Relaxed point defects in YSi2 (P6/mmm)

Each is one defect in a periodic cell, named by the atoms that it adds and removes. Nearby atoms may have rearranged, and its site needn't be the most stable one. Unless it was free, the lattice is the bulk crystal's, which may come from another functional.

Os in place of one Y atom (OsSi32Y15), relaxed in r2SCAN:
48
Lattice="-6.0985 3.521 -8.0045 2.0328 -10.5629 0 4.0657 -21.1258 16.009" pbc="T T T"
Si -4.172 -4.905 -6.343
Si -4.146 -2.519 -5.997
Y -2.033 -3.521 -4.002
Y -4.049 0.028 -4.002
Si -2.227 -8.104 -2.081
Si -1.958 -5.75 -2.055
Si -4.001 -4.571 -2.055
Si -1.924 -12.755 -2.007
Si -0.228 -9.258 -1.888
Si -1.903 -0.976 -1.661
Y -2.233 -10.504 0
Y -0.151 -6.898 0
Y -2.004 -3.471 0
Os 0 0 0
Si 2.139 -12.699 1.661
Si 0.13 -11.539 1.661
Si -0.228 -9.258 1.888
Si -1.924 -12.755 2.007
Si 0.08 -4.523 2.007
Si 0.075 -16.313 2.055
Si -1.968 -15.134 2.055
Si -2.227 -8.104 2.081
Y 2.033 -10.563 3.836
Y 0 -14.084 4.002
Y -2.016 -10.534 4.002
Y -0.016 -7.07 4.002
Si 2.227 -20.064 5.924
Si 1.968 -13.034 5.95
Si -0.075 -11.855 5.95
Si -0.08 -23.645 5.997
Si 1.924 -15.413 5.997
Si 0.228 -18.91 6.116
Si -0.13 -16.628 6.343
Si -2.139 -15.468 6.343
Y 0.151 -21.27 8.004
Y 2.233 -17.663 8.004
Y -0.029 -14.134 8.004
Y 2.033 -10.563 8.004
Si 1.903 -27.191 9.666
Si 0.228 -18.91 9.893
Si 1.924 -15.413 10.012
Si 4.001 -23.597 10.059
Si 1.958 -22.418 10.059
Si 2.227 -20.064 10.085
Y 2.016 -17.633 12.007
Y 4.066 -21.126 12.173
Si 4.146 -25.649 14.002
Si 4.172 -23.262 14.348

Os in place of one Si atom (OsSi31Y16), relaxed in r2SCAN:
48
Lattice="-6.0985 3.521 -8.0045 2.0328 -10.5629 0 4.0657 -21.1258 16.009" pbc="T T T"
Os -4.08 -4.686 -6.003
Si -4.042 -2.385 -6.003
Y -2.018 -10.541 -3.983
Y -2.041 -3.513 -3.958
Si -2.03 -12.902 -2.012
Si -0.006 -9.396 -1.99
Si -2.033 -8.207 -1.997
Si -2.045 -5.861 -2.02
Si -4.08 -4.687 -1.997
Si -2.009 -1.187 -2.001
Y -2.044 -10.587 -0.019
Y -4.057 -7.021 -0.011
Y -0.001 -7.041 -0.045
Y -2.047 -3.539 -0.011
Si 0.074 -16.474 2.001
Si -1.945 -15.308 2.001
Si -2.087 -12.964 2.001
Si 2.013 -12.864 2.001
Si -0.07 -11.757 2.001
Si 0.044 -9.391 2.001
Si -2.04 -8.277 2.001
Si 0.05 -4.658 2.001
Y -0.011 -21.15 4.021
Y -2.024 -17.584 4.014
Y 2.031 -17.604 4.047
Y -0.014 -14.102 4.014
Y 2.022 -10.559 4.046
Si 0.003 -23.465 6.015
Si 2.027 -19.959 5.992
Si 0 -18.77 5.999
Si -0.013 -16.424 6.022
Si 2.025 -15.262 5.999
Si -2.047 -15.25 5.999
Si 2.048 -12.919 6.003
Si 0.024 -11.75 6.003
Y 0.015 -21.104 7.985
Y 2.043 -17.611 7.988
Y -0.009 -14.076 7.961
Si 1.976 -26.961 10.006
Si 4.015 -23.479 10.006
Si 2.016 -22.229 10.006
Si 2.052 -19.878 10.006
Si 0.018 -18.758 10.006
Si 2.024 -15.283 10.006
Y 4.076 -28.174 12.023
Si 4.058 -25.825 14.012
Si 4.081 -23.482 14.008
Y 4.055 -21.122 15.965
